Relaxed crystal structures

Nb2OsH2 (I4/mmm), relaxed in r2SCAN:
{"group": "I4/mmm", "cell": {"a": 2.99, "c": 12.43}, "sites": [["Nb", "4e", 0, 0, 0.3582], ["Os", "2a", 0, 0, 0], ["H", "4d", 0, 0.5, 0.25]]}

Ag3Se4Cl (R3m), relaxed in r2SCAN:
{"group": "R3m", "cell": {"a": 7.915, "c": 12.044}, "sites": [["Ag", "9b", 0.1384, 0.8616, 0], ["Se", "3a", 0, 0, 0.6862], ["Se", "9b", 0.1536, 0.8464, 0.778], ["Cl", "3a", 0, 0, 0.3045]]}
